Relaxed structures from a DFT study of these cases:
- (cyclopentadienyl)trimethoxohafnium adsorbed on a full inhibitor layer of acetylacetone (enol) (bound by Hacac → C5H7O2* + ½ H2; 2.5 per nm²) on bare Ru(0001)
- the reaction HfCp(OMe)3 → C8H13HfO3* + H* (by C-H scission; HfCp(OMe)3 = (cyclopentadienyl)trimethoxohafnium) at a full inhibitor layer of acetylacetone (enol) (bound by Hacac → C5H7O2* + ½ H2; 2.5 per nm²) on bare Ru(0001)
- the reaction [C5H6O2]H* + HfCp(OMe)3 → [C5H6O2]Hf(C5H5)(OMe)2* + MeOH (HfCp(OMe)3 = (cyclopentadienyl)trimethoxohafnium) at a full inhibitor layer of acetylacetone (enol) (bound by Hacac → C5H7O2* + ½ H2; 2.5 per nm²) on bare Ru(0001)
- (cyclopentadienyl)trimethoxohafnium adsorbed on a full inhibitor layer of acetylacetone (enol) (bound by Hacac → C5H7O2* + ½ H2; 2.5 per nm²), less one molecule per cell, on bare Ru(0001)
- the reaction HfCp(OMe)3 → C8H13HfO3* + H* (by C-H scission; HfCp(OMe)3 = (cyclopentadienyl)trimethoxohafnium) at a full inhibitor layer of acetylacetone (enol) (bound by Hacac → C5H7O2* + ½ H2; 2.5 per nm²), less one molecule per cell, on bare Ru(0001)

They can include metastable forms and reference structures, such as a clean host or a free molecule. Learned potentials proposed many of the starting structures, and made any amorphous part.

A slab (C28H42HfO11Ru100), relaxed in r2SCAN+rVV10 with the first 50 atoms held:
182
Lattice="13.485 0 0 -6.7425 11.6784 0 0 0 30" pbc="T T F"
Ru 0 1.557 6
Ru 2.697 1.557 6
Ru 5.394 1.557 6
Ru 8.091 1.557 6
Ru 10.788 1.557 6
Ru -1.349 3.893 6
Ru 1.348 3.893 6
Ru 4.045 3.893 6
Ru 6.742 3.893 6
Ru 9.439 3.893 6
Ru -2.697 6.229 6
Ru 0 6.229 6
Ru 2.697 6.229 6
Ru 5.394 6.229 6
Ru 8.091 6.229 6
Ru -4.046 8.564 6
Ru -1.349 8.564 6
Ru 1.348 8.564 6
Ru 4.045 8.564 6
Ru 6.742 8.564 6
Ru -5.394 10.9 6
Ru -2.697 10.9 6
Ru 0 10.9 6
Ru 2.697 10.9 6
Ru 5.394 10.9 6
Ru 1.348 0.779 8.126
Ru 4.045 0.779 8.126
Ru 6.742 0.779 8.126
Ru 9.439 0.779 8.126
Ru 12.136 0.779 8.126
Ru 0 3.114 8.126
Ru 2.697 3.114 8.126
Ru 5.394 3.114 8.126
Ru 8.091 3.114 8.126
Ru 10.788 3.114 8.126
Ru -1.349 5.45 8.126
Ru 1.348 5.45 8.126
Ru 4.045 5.45 8.126
Ru 6.742 5.45 8.126
Ru 9.439 5.45 8.126
Ru -2.697 7.786 8.126
Ru 0 7.786 8.126
Ru 2.697 7.786 8.126
Ru 5.394 7.786 8.126
Ru 8.091 7.786 8.126
Ru -4.046 10.121 8.126
Ru -1.349 10.121 8.126
Ru 1.348 10.121 8.126
Ru 4.045 10.121 8.126
Ru 6.742 10.121 8.126
Ru -1.343 3.892 10.247
Ru 1.354 3.895 10.244
Ru 2.708 6.228 10.244
Ru 5.396 6.231 10.238
Ru 8.091 6.234 10.248
Ru -1.353 8.566 10.249
Ru 0.009 10.911 10.238
Ru 2.712 10.901 10.219
Ru -0.002 1.549 10.256
Ru 2.691 1.549 10.263
Ru 10.785 1.547 10.252
Ru 5.389 1.561 10.255
Ru 8.102 1.551 10.26
Ru 4.042 3.907 10.254
Ru 6.753 3.899 10.258
Ru 9.437 3.895 10.253
Ru -2.711 6.227 10.252
Ru 0.007 6.222 10.253
Ru -4.052 8.552 10.257
Ru 1.364 8.563 10.256
Ru 4.036 8.553 10.268
Ru 6.74 8.563 10.264
Ru -5.4 10.902 10.255
Ru -2.707 10.908 10.262
Ru 5.379 10.904 10.253
Ru -0.01 7.792 12.25
Ru 1.328 0.785 12.335
Ru 4.023 0.818 12.33
Ru 6.7 0.778 12.288
Ru 12.136 0.76 12.286
Ru -0.012 3.096 12.271
Ru 2.7 3.122 12.271
Ru 5.404 3.126 12.27
Ru 8.102 3.112 12.321
Ru 10.838 3.099 12.27
Ru -1.331 5.431 12.268
Ru 9.474 5.413 12.348
Ru 6.741 5.45 12.277
Ru -2.658 7.769 12.296
Ru 5.371 7.779 12.292
Ru -4.043 10.102 12.294
Ru -1.346 10.121 12.263
Ru 1.307 10.097 12.306
Ru 4.06 10.107 12.289
Ru 6.68 10.129 12.29
Ru 1.284 5.44 12.372
Ru 4.115 5.418 12.432
Ru 2.69 7.783 12.351
Ru 8.042 7.816 12.417
Ru 9.495 0.803 12.46
O 6.772 0.644 14.386
C 3.266 5.105 14.438
C 2.143 6.043 14.428
O 2.373 7.366 14.406
O -2.779 7.667 14.412
C 8.143 8.874 14.42
C 0.706 10.046 14.401
C 1.024 11.438 14.42
C 9.113 0.274 14.545
O 1.451 0.904 14.461
C 3.827 0.911 14.516
C 9.404 1.674 14.46
O 8.32 2.596 14.515
H 5.313 3.37 14.546
C 9.812 5.457 14.516
C -3.85 6.867 14.452
C 8.322 7.469 14.541
O -4.197 9.697 14.462
H 6.723 10.519 14.55
H -2.823 11.496 14.45
H 7.511 1.987 14.582
H 2.98 4.06 14.599
C 0.814 5.555 14.553
H -3.43 9.021 14.553
H -0.339 9.828 14.65
H 11.075 3.064 14.671
C 4.625 5.435 14.724
H 6.611 4.577 14.797
H -2.673 5.159 14.826
H 0.051 6.282 14.825
H 1.404 9.338 14.827
H 0.663 4.555 14.949
H 3.137 11.288 14.932
H 9.013 4.878 14.97
H 7.526 6.886 14.989
H 6.088 8.924 15.025
C 6.972 9.561 15.043
C 2.546 1.241 15.068
H 4.665 1.312 15.077
C 5.58 4.314 15.054
H 11.371 1.425 15.229
C 10.612 2.202 15.169
O 4.955 6.6 15.309
H 0.338 1.549 15.367
H 3.11 8.086 15.529
H 5.569 4.114 16.134
H 7.231 9.82 16.076
O 0.068 2.041 16.206
H 10.337 2.521 16.182
C 2.421 1.939 16.313
O 3.544 8.557 16.32
H 2.437 10.277 16.709
C 1.207 2.298 16.836
H 3.318 2.157 16.876
H 3.455 4.506 17.019
H 1.623 8.746 17.1
C 2.582 9.27 17.101
H 5.016 10.738 17.056
O 7.035 6.761 17.211
H 9.066 7.061 17.219
Hf 5.14 7.245 17.256
C 3.731 5.169 17.824
H 2.015 6.578 17.863
C 8.199 7.127 17.889
H 0.53 3.957 17.966
O 5.573 8.993 18.017
C 5.477 10.38 17.988
C 1.022 2.995 18.134
H 2.955 9.338 18.121
H 6.47 10.841 18.063
C 2.967 6.273 18.269
H 8.129 8.155 18.268
H 5.725 4.414 18.476
H 1.967 3.164 18.642
C 4.913 5.116 18.593
H 8.384 6.459 18.741
H 0.359 2.405 18.771
H 4.876 10.752 18.829
C 3.679 6.906 19.309
C 4.89 6.198 19.505
H 3.377 7.791 19.849
H 5.665 6.451 20.212

A slab (C27H38HfO10Ru100), relaxed in r2SCAN+rVV10 with the first 50 atoms held:
176
Lattice="13.485 0 0 -6.7425 11.6784 0 0 0 30" pbc="T T F"
Ru 0 1.557 6
Ru 2.697 1.557 6
Ru 5.394 1.557 6
Ru 8.091 1.557 6
Ru 10.788 1.557 6
Ru -1.349 3.893 6
Ru 1.348 3.893 6
Ru 4.045 3.893 6
Ru 6.742 3.893 6
Ru 9.439 3.893 6
Ru -2.697 6.229 6
Ru 0 6.229 6
Ru 2.697 6.229 6
Ru 5.394 6.229 6
Ru 8.091 6.229 6
Ru -4.046 8.564 6
Ru -1.349 8.564 6
Ru 1.348 8.564 6
Ru 4.045 8.564 6
Ru 6.742 8.564 6
Ru -5.394 10.9 6
Ru -2.697 10.9 6
Ru 0 10.9 6
Ru 2.697 10.9 6
Ru 5.394 10.9 6
Ru 1.348 0.779 8.126
Ru 4.045 0.779 8.126
Ru 6.742 0.779 8.126
Ru 9.439 0.779 8.126
Ru 12.136 0.779 8.126
Ru 0 3.114 8.126
Ru 2.697 3.114 8.126
Ru 5.394 3.114 8.126
Ru 8.091 3.114 8.126
Ru 10.788 3.114 8.126
Ru -1.349 5.45 8.126
Ru 1.348 5.45 8.126
Ru 4.045 5.45 8.126
Ru 6.742 5.45 8.126
Ru 9.439 5.45 8.126
Ru -2.697 7.786 8.126
Ru 0 7.786 8.126
Ru 2.697 7.786 8.126
Ru 5.394 7.786 8.126
Ru 8.091 7.786 8.126
Ru -4.046 10.121 8.126
Ru -1.349 10.121 8.126
Ru 1.348 10.121 8.126
Ru 4.045 10.121 8.126
Ru 6.742 10.121 8.126
Ru -1.343 3.895 10.246
Ru 1.353 3.897 10.241
Ru 0.003 6.228 10.25
Ru 2.705 6.235 10.232
Ru 5.392 6.231 10.232
Ru -1.352 8.567 10.25
Ru 0.014 10.903 10.244
Ru 2.711 10.896 10.229
Ru -0.001 1.549 10.254
Ru 2.691 1.548 10.267
Ru 8.099 1.549 10.258
Ru 10.789 1.547 10.252
Ru 5.391 1.555 10.257
Ru 4.04 3.902 10.254
Ru 6.757 3.897 10.252
Ru 9.438 3.895 10.254
Ru -2.709 6.224 10.253
Ru 8.095 6.235 10.25
Ru -4.049 8.553 10.251
Ru 1.365 8.562 10.266
Ru 4.035 8.554 10.275
Ru 6.739 8.562 10.268
Ru -5.401 10.902 10.258
Ru -2.703 10.909 10.258
Ru 5.379 10.902 10.258
Ru 1.335 0.793 12.333
Ru 4.027 0.809 12.333
Ru 6.705 0.756 12.289
Ru 12.138 0.773 12.284
Ru -0.017 3.094 12.267
Ru 2.69 3.127 12.28
Ru 5.413 3.112 12.27
Ru 8.098 3.11 12.313
Ru 10.841 3.105 12.272
Ru -1.33 5.432 12.269
Ru 6.738 5.451 12.267
Ru -2.659 7.764 12.303
Ru -0.018 7.794 12.257
Ru 5.371 7.765 12.287
Ru -4.031 10.102 12.285
Ru -1.351 10.115 12.262
Ru 1.32 10.081 12.335
Ru 4.051 10.1 12.299
Ru 6.685 10.127 12.316
Ru 9.491 0.807 12.432
Ru 4.125 5.385 12.384
Ru 9.462 5.417 12.35
Ru 1.279 5.46 12.366
Ru 2.714 7.777 12.378
Ru 8.044 7.791 12.391
C 3.157 4.906 14.297
H 6.64 10.621 14.258
O 6.778 0.606 14.384
C 9.386 1.712 14.443
H 5.209 3.039 14.382
C 2.134 5.948 14.38
O -2.861 7.676 14.43
C 8.135 8.983 14.405
O -4.171 9.727 14.444
H -2.853 11.431 14.45
C 1.061 11.434 14.432
C 9.134 0.312 14.528
C 3.831 0.845 14.524
O 1.459 0.907 14.457
O 8.279 2.6 14.497
H 2.796 3.876 14.467
C 9.661 5.499 14.528
C 0.759 5.597 14.503
C -3.964 6.915 14.463
O 2.546 7.238 14.531
C 8.234 7.572 14.548
H -3.432 8.989 14.537
C 0.829 10.029 14.478
H 7.486 1.968 14.564
H 11.003 3.172 14.59
C 4.557 5.138 14.556
H -0.193 9.746 14.741
H 0.077 6.391 14.799
H 6.467 4.221 14.899
H 0.506 4.613 14.89
H -2.848 5.182 14.886
H 1.603 9.418 14.93
C 6.969 9.754 14.9
H 3.161 11.329 14.896
C 5.409 3.965 14.961
H 8.829 4.943 14.951
H 7.385 7.029 14.951
C 2.558 1.2 15.079
H 4.677 1.202 15.101
C 10.588 2.296 15.113
H 6.118 9.114 15.101
H 11.38 1.554 15.172
O 4.978 6.268 15.16
H 0.352 1.5 15.395
H 7.258 10.274 15.821
H 5.191 3.691 16.005
O 3.812 9.506 15.972
H 10.323 2.628 16.125
H 4.894 11.254 16.145
O 0.08 1.934 16.265
C 2.437 1.856 16.348
Hf 3.906 7.572 16.317
H 0.804 7.123 16.831
C 4.322 10.553 16.764
H 3.335 2.055 16.916
C 1.222 2.166 16.902
H 2.276 4.874 16.854
H 6.834 6.186 17.102
O 5.7 7.913 17.081
H 3.504 11.112 17.235
C 2.476 5.772 17.418
C 1.7 6.955 17.407
H 4.994 10.172 17.54
H 7.655 7.663 17.646
C 6.696 7.13 17.652
H 0.443 3.667 18.187
C 1.04 2.754 18.252
C 3.58 5.981 18.275
C 2.324 7.894 18.263
H 1.986 8.903 18.45
H 4.376 5.277 18.474
H 1.992 2.984 18.724
H 6.461 6.877 18.698
C 3.483 7.291 18.799
H 0.485 2.051 18.878
H 4.202 7.767 19.448

A slab (C23H35HfO9Ru100), relaxed in r2SCAN+rVV10 with the first 50 atoms held:
168
Lattice="13.485 0 0 -6.7425 11.6784 0 0 0 27.5" pbc="T T F"
Ru 0 1.557 6
Ru 2.697 1.557 6
Ru 5.394 1.557 6
Ru 8.091 1.557 6
Ru 10.788 1.557 6
Ru -1.349 3.893 6
Ru 1.348 3.893 6
Ru 4.045 3.893 6
Ru 6.742 3.893 6
Ru 9.439 3.893 6
Ru -2.697 6.229 6
Ru 0 6.229 6
Ru 2.697 6.229 6
Ru 5.394 6.229 6
Ru 8.091 6.229 6
Ru -4.046 8.564 6
Ru -1.349 8.564 6
Ru 1.348 8.564 6
Ru 4.045 8.564 6
Ru 6.742 8.564 6
Ru -5.394 10.9 6
Ru -2.697 10.9 6
Ru 0 10.9 6
Ru 2.697 10.9 6
Ru 5.394 10.9 6
Ru 1.348 0.779 8.126
Ru 4.045 0.779 8.126
Ru 6.742 0.779 8.126
Ru 9.439 0.779 8.126
Ru 12.136 0.779 8.126
Ru 0 3.114 8.126
Ru 2.697 3.114 8.126
Ru 5.394 3.114 8.126
Ru 8.091 3.114 8.126
Ru 10.788 3.114 8.126
Ru -1.349 5.45 8.126
Ru 1.348 5.45 8.126
Ru 4.045 5.45 8.126
Ru 6.742 5.45 8.126
Ru 9.439 5.45 8.126
Ru -2.697 7.786 8.126
Ru 0 7.786 8.126
Ru 2.697 7.786 8.126
Ru 5.394 7.786 8.126
Ru 8.091 7.786 8.126
Ru -4.046 10.121 8.126
Ru -1.349 10.121 8.126
Ru 1.348 10.121 8.126
Ru 4.045 10.121 8.126
Ru 6.742 10.121 8.126
Ru -1.343 3.892 10.245
Ru 1.356 3.896 10.236
Ru 4.043 3.895 10.237
Ru -2.712 6.229 10.25
Ru 2.707 6.222 10.245
Ru 5.399 6.228 10.239
Ru -1.354 8.569 10.248
Ru 1.353 8.573 10.244
Ru 0.011 10.917 10.242
Ru 2.717 10.904 10.222
Ru 10.784 1.549 10.252
Ru -0.001 1.554 10.257
Ru 2.702 1.557 10.253
Ru 5.39 1.564 10.258
Ru 8.099 1.551 10.269
Ru 6.746 3.895 10.252
Ru 9.435 3.897 10.255
Ru 0.009 6.218 10.258
Ru 8.09 6.242 10.257
Ru -4.055 8.557 10.261
Ru 4.044 8.557 10.274
Ru 6.746 8.566 10.279
Ru -5.398 10.898 10.251
Ru -2.706 10.91 10.26
Ru 5.384 10.904 10.256
Ru -0.01 7.79 12.247
Ru 1.332 0.802 12.292
Ru 4.041 0.821 12.336
Ru 6.679 0.784 12.302
Ru 12.152 0.771 12.295
Ru -0.001 3.095 12.279
Ru 2.701 3.118 12.26
Ru 5.389 3.12 12.263
Ru 8.082 3.103 12.327
Ru 10.838 3.103 12.27
Ru -1.331 5.427 12.267
Ru 6.751 5.427 12.278
Ru 9.481 5.419 12.345
Ru -2.651 7.772 12.295
Ru 2.672 7.807 12.303
Ru 5.379 7.777 12.33
Ru -4.033 10.119 12.295
Ru -1.351 10.123 12.253
Ru 1.313 10.101 12.304
Ru 4.074 10.133 12.291
Ru 6.689 10.148 12.297
Ru 1.303 5.454 12.372
Ru 9.484 0.804 12.468
Ru 4.098 5.376 12.456
Ru 8.065 7.844 12.463
H 1.916 0.336 14.133
O 6.571 0.494 14.415
O 8.376 2.678 14.45
C 4.81 5.837 14.435
O 2.563 7.553 14.405
O -2.718 7.699 14.417
C 0.776 9.976 14.408
C 0.929 11.391 14.424
C 9.369 1.671 14.456
C 3.464 5.359 14.537
C 9.854 5.5 14.506
C 2.315 6.24 14.458
C -3.798 6.917 14.472
O 5.038 7.241 14.524
C 8.218 8.953 14.462
H -3.344 9.087 14.547
O -4.107 9.762 14.47
C 8.994 0.296 14.556
H 6.873 5.116 14.567
C 0.984 5.755 14.553
C 8.39 7.546 14.594
H 4.093 7.616 14.588
H -0.233 9.628 14.626
O 3.83 0.891 14.725
H 2.104 2.059 14.686
H 11.05 3.018 14.727
H 6.795 10.587 14.676
H -2.629 5.193 14.805
H 0.229 6.492 14.82
H 1.556 9.365 14.85
C 2.435 1.026 14.853
H 3.304 4.365 14.945
H 0.837 4.774 14.993
H 9.063 4.911 14.959
H 3 11.298 14.959
H 7.619 2.392 15.08
C 5.907 5.063 15.099
H 7.587 6.985 15.051
H 11.365 1.346 15.182
C 10.604 2.127 15.187
H 5.646 4.006 15.152
H 6.226 9 15.243
C 7.093 9.649 15.168
H 2.053 0.672 15.811
H 6.075 5.448 16.115
Hf 5.267 0.855 16.236
H 10.349 2.385 16.224
H 7.438 9.917 16.176
O 6.861 2.144 16.347
H -1.513 8.727 16.468
O -1.014 10.712 16.581
H 8.265 3.58 16.753
H 2.593 2.562 16.852
C -0.997 9.431 17.129
C 7.57 2.922 17.283
H 0.036 9.089 17.256
C 3.338 2.05 17.439
H -4.206 11.641 17.635
H 4.819 3.652 17.784
C 3.306 0.689 17.851
C 4.509 2.631 17.945
H 6.91 3.551 17.887
H 8.154 2.286 17.957
H -1.491 9.408 18.109
C 4.447 0.457 18.642
C 5.208 1.637 18.68
H -2.023 11.198 19.099
H 6.15 1.761 19.188

A slab (C23H35HfO9Ru100), relaxed in r2SCAN+rVV10 with the first 50 atoms held:
168
Lattice="13.485 0 0 -6.7425 11.6784 0 0 0 27.5" pbc="T T F"
Ru 0 1.557 6
Ru 2.697 1.557 6
Ru 5.394 1.557 6
Ru 8.091 1.557 6
Ru 10.788 1.557 6
Ru -1.349 3.893 6
Ru 1.348 3.893 6
Ru 4.045 3.893 6
Ru 6.742 3.893 6
Ru 9.439 3.893 6
Ru -2.697 6.229 6
Ru 0 6.229 6
Ru 2.697 6.229 6
Ru 5.394 6.229 6
Ru 8.091 6.229 6
Ru -4.046 8.564 6
Ru -1.349 8.564 6
Ru 1.348 8.564 6
Ru 4.045 8.564 6
Ru 6.742 8.564 6
Ru -5.394 10.9 6
Ru -2.697 10.9 6
Ru 0 10.9 6
Ru 2.697 10.9 6
Ru 5.394 10.9 6
Ru 1.348 0.779 8.126
Ru 4.045 0.779 8.126
Ru 6.742 0.779 8.126
Ru 9.439 0.779 8.126
Ru 12.136 0.779 8.126
Ru 0 3.114 8.126
Ru 2.697 3.114 8.126
Ru 5.394 3.114 8.126
Ru 8.091 3.114 8.126
Ru 10.788 3.114 8.126
Ru -1.349 5.45 8.126
Ru 1.348 5.45 8.126
Ru 4.045 5.45 8.126
Ru 6.742 5.45 8.126
Ru 9.439 5.45 8.126
Ru -2.697 7.786 8.126
Ru 0 7.786 8.126
Ru 2.697 7.786 8.126
Ru 5.394 7.786 8.126
Ru 8.091 7.786 8.126
Ru -4.046 10.121 8.126
Ru -1.349 10.121 8.126
Ru 1.348 10.121 8.126
Ru 4.045 10.121 8.126
Ru 6.742 10.121 8.126
Ru 0.004 1.553 10.248
Ru -1.346 3.895 10.245
Ru 1.354 3.9 10.243
Ru 4.046 3.892 10.239
Ru 2.709 6.218 10.248
Ru 5.396 6.226 10.237
Ru -1.352 8.569 10.246
Ru 1.353 8.57 10.243
Ru -5.397 10.905 10.249
Ru 0.008 10.913 10.243
Ru 2.716 10.909 10.225
Ru 2.694 1.543 10.252
Ru 8.096 1.548 10.267
Ru 5.391 1.558 10.261
Ru 10.784 1.554 10.252
Ru 6.742 3.894 10.256
Ru 9.438 3.898 10.255
Ru -2.708 6.228 10.25
Ru 0.009 6.22 10.259
Ru 8.093 6.242 10.262
Ru -4.051 8.561 10.257
Ru 4.045 8.559 10.271
Ru 6.743 8.565 10.279
Ru -2.7 10.91 10.261
Ru 5.381 10.903 10.255
Ru 1.308 0.797 12.278
Ru 6.689 0.761 12.312
Ru 12.166 0.78 12.289
Ru -0.002 3.089 12.276
Ru 2.689 3.093 12.262
Ru 5.4 3.114 12.262
Ru 8.079 3.113 12.311
Ru 10.84 3.11 12.275
Ru -1.331 5.434 12.271
Ru 6.747 5.428 12.276
Ru -2.653 7.777 12.297
Ru -0.012 7.797 12.253
Ru 2.676 7.798 12.301
Ru 5.374 7.776 12.325
Ru -4.032 10.142 12.296
Ru -1.347 10.114 12.257
Ru 1.336 10.101 12.305
Ru 4.071 10.133 12.287
Ru 6.695 10.155 12.314
Ru 4.04 0.81 12.357
Ru 9.474 5.425 12.354
Ru 1.303 5.453 12.366
Ru 8.071 7.821 12.415
Ru 9.493 0.819 12.473
Ru 4.097 5.372 12.464
C 9.373 1.744 14.449
H 2.639 2.651 14.361
C 4.844 5.847 14.435
O 2.582 7.538 14.399
O -2.776 7.726 14.408
C 8.208 9.043 14.441
H 6.694 10.64 14.417
C 1.099 11.38 14.449
O 6.718 0.466 14.488
O 8.248 2.627 14.505
C 9.758 5.55 14.522
C 1.022 5.723 14.55
C 2.349 6.225 14.459
C -3.873 6.97 14.462
O 5.067 7.251 14.526
O -4.114 9.819 14.452
C 1.034 9.968 14.451
C 9.135 0.344 14.561
O 4.043 1.134 14.597
H 7.462 2.025 14.571
H 10.967 3.218 14.644
H 6.909 5.123 14.558
C 3.506 5.361 14.552
H 4.12 7.617 14.592
C 8.332 7.634 14.573
H -3.356 9.137 14.56
H 0.077 9.531 14.698
H -2.733 5.252 14.849
H 0.261 6.449 14.827
H 1.893 9.438 14.842
H 1.984 1.078 14.891
C 2.839 1.759 14.992
H 3.362 4.382 14.988
H 0.891 4.738 14.988
H 8.96 4.986 14.997
H 7.502 7.1 15.014
C 7.051 9.781 15.031
H 3.189 11.407 14.97
H 5.667 4.005 15.106
C 5.943 5.061 15.087
H 11.353 1.606 15.231
C 10.552 2.342 15.158
H 6.217 9.111 15.221
H 2.88 2.106 16.033
H 7.388 10.25 15.962
H 6.108 5.416 16.113
O -1.374 9.991 16.14
Hf 5.029 0.206 16.184
H 10.249 2.667 16.162
H -1.169 7.957 16.179
H 7.011 2.764 16.473
C -0.935 8.831 16.794
O -3.509 11.517 16.909
H 0.148 8.866 16.962
H 8.11 0.41 17.133
C 6.576 2.025 17.126
H -3.902 9.51 17.17
C 7.166 0.794 17.492
H 4.644 2.961 17.725
C -3.975 10.471 17.699
C 5.334 2.132 17.792
H -1.439 8.717 17.76
H -5.025 10.635 17.971
C 6.298 0.15 18.406
C 5.172 0.975 18.593
H -3.405 10.372 18.637
H -0.284 10.86 18.857
H 4.312 0.748 19.203

A slab (C23H35HfO9Ru100), relaxed in r2SCAN+rVV10 with the first 50 atoms held:
168
Lattice="13.485 0 0 -6.7425 11.6784 0 0 0 27.5" pbc="T T F"
Ru 0 1.557 6
Ru 2.697 1.557 6
Ru 5.394 1.557 6
Ru 8.091 1.557 6
Ru 10.788 1.557 6
Ru -1.349 3.893 6
Ru 1.348 3.893 6
Ru 4.045 3.893 6
Ru 6.742 3.893 6
Ru 9.439 3.893 6
Ru -2.697 6.229 6
Ru 0 6.229 6
Ru 2.697 6.229 6
Ru 5.394 6.229 6
Ru 8.091 6.229 6
Ru -4.046 8.564 6
Ru -1.349 8.564 6
Ru 1.348 8.564 6
Ru 4.045 8.564 6
Ru 6.742 8.564 6
Ru -5.394 10.9 6
Ru -2.697 10.9 6
Ru 0 10.9 6
Ru 2.697 10.9 6
Ru 5.394 10.9 6
Ru 1.348 0.779 8.126
Ru 4.045 0.779 8.126
Ru 6.742 0.779 8.126
Ru 9.439 0.779 8.126
Ru 12.136 0.779 8.126
Ru 0 3.114 8.126
Ru 2.697 3.114 8.126
Ru 5.394 3.114 8.126
Ru 8.091 3.114 8.126
Ru 10.788 3.114 8.126
Ru -1.349 5.45 8.126
Ru 1.348 5.45 8.126
Ru 4.045 5.45 8.126
Ru 6.742 5.45 8.126
Ru 9.439 5.45 8.126
Ru -2.697 7.786 8.126
Ru 0 7.786 8.126
Ru 2.697 7.786 8.126
Ru 5.394 7.786 8.126
Ru 8.091 7.786 8.126
Ru -4.046 10.121 8.126
Ru -1.349 10.121 8.126
Ru 1.348 10.121 8.126
Ru 4.045 10.121 8.126
Ru 6.742 10.121 8.126
Ru 1.357 3.899 10.244
Ru 4.032 3.884 10.233
Ru 6.753 3.893 10.242
Ru 2.705 6.219 10.24
Ru 5.392 6.22 10.231
Ru 1.346 8.572 10.243
Ru 0.005 10.913 10.243
Ru 2.706 10.908 10.227
Ru 5.383 10.905 10.245
Ru 0.01 1.541 10.25
Ru 2.69 1.549 10.256
Ru 5.395 1.557 10.257
Ru 8.104 1.553 10.256
Ru 10.795 1.558 10.253
Ru -1.341 3.899 10.253
Ru 9.447 3.902 10.257
Ru -2.704 6.23 10.258
Ru 0.008 6.222 10.256
Ru 8.094 6.241 10.253
Ru -4.051 8.557 10.254
Ru -1.348 8.569 10.256
Ru 4.04 8.552 10.264
Ru 6.738 8.561 10.277
Ru -5.399 10.902 10.258
Ru -2.707 10.909 10.255
Ru 6.777 0.754 12.325
Ru 12.151 0.751 12.265
Ru 0.005 3.096 12.28
Ru 2.711 3.11 12.263
Ru 8.102 3.125 12.311
Ru 10.835 3.118 12.284
Ru 5.405 3.182 12.269
Ru 6.743 5.414 12.263
Ru -1.332 5.457 12.276
Ru -2.652 7.786 12.301
Ru -0.022 7.793 12.26
Ru 2.664 7.798 12.294
Ru 5.353 7.752 12.316
Ru -4.061 10.124 12.292
Ru -1.35 10.112 12.27
Ru 1.338 10.101 12.319
Ru 4.059 10.12 12.269
Ru 6.676 10.129 12.308
Ru 4.029 0.741 12.407
Ru 1.339 0.779 12.356
Ru 9.529 0.804 12.437
Ru 9.462 5.447 12.353
Ru 1.301 5.46 12.367
Ru 8.038 7.791 12.405
Ru 4.086 5.352 12.456
H 5.373 1.682 13.159
H -0.03 2.546 14.3
O 7.04 0.63 14.417
C 9.523 1.891 14.418
H 11.151 3.388 14.435
C 2.267 6.224 14.434
O 2.535 7.533 14.382
C 7.926 9.051 14.385
O -4.45 9.877 14.4
H 6.333 10.58 14.388
C 4.241 0.462 14.467
O 8.361 2.692 14.492
C 3.404 5.327 14.523
C 9.651 5.615 14.529
C 0.927 5.767 14.536
C 4.757 5.783 14.452
C 9.393 7.01 14.469
O 4.99 7.185 14.528
O -2.969 7.817 14.511
C 1.234 10.103 14.503
C 1.361 11.52 14.472
C 9.39 0.48 14.574
O 1.172 0.863 14.56
H 7.614 1.983 14.58
H 6.808 5.07 14.635
H 4.041 7.562 14.58
C 8.118 7.645 14.563
H -3.327 8.754 14.603
H -1.816 10.026 14.733
H 1.67 2.866 14.787
H 0.195 6.531 14.793
C 0.828 2.172 14.924
H 3.221 4.348 14.95
H -2.84 5.391 14.909
H 2.095 9.566 14.879
H 0.289 9.721 14.871
C 10.709 2.568 15.034
H 0.754 4.806 15.009
H 8.872 4.99 14.954
H 7.295 7.076 14.97
C 6.699 9.699 14.961
H 3.474 11.593 14.989
C 5.834 4.999 15.141
H 5.893 8.987 15.085
H 11.498 1.841 15.219
H 5.578 3.938 15.163
C -2.033 10.995 15.177
H 3.752 2.474 15.283
C 4.107 1.471 15.465
H 0.493 2.218 15.966
H 10.395 3.028 15.978
H 6.945 10.095 15.959
Hf -4.313 11.455 15.972
H 5.964 5.362 16.169
C -1.881 11.291 16.551
C 4.469 0.954 16.738
O -4.433 9.869 17.13
H -4.407 7.812 17.217
O 1.448 0.786 17.346
H -2.813 8.584 17.281
H -1.573 10.604 17.325
C -3.862 8.688 17.594
H 4.421 1.48 17.681
C 1.371 0.734 18.74
H -3.894 8.65 18.69
H 0.408 1.125 19.085
H -5.267 11.38 19.097
H 2.163 1.337 19.202
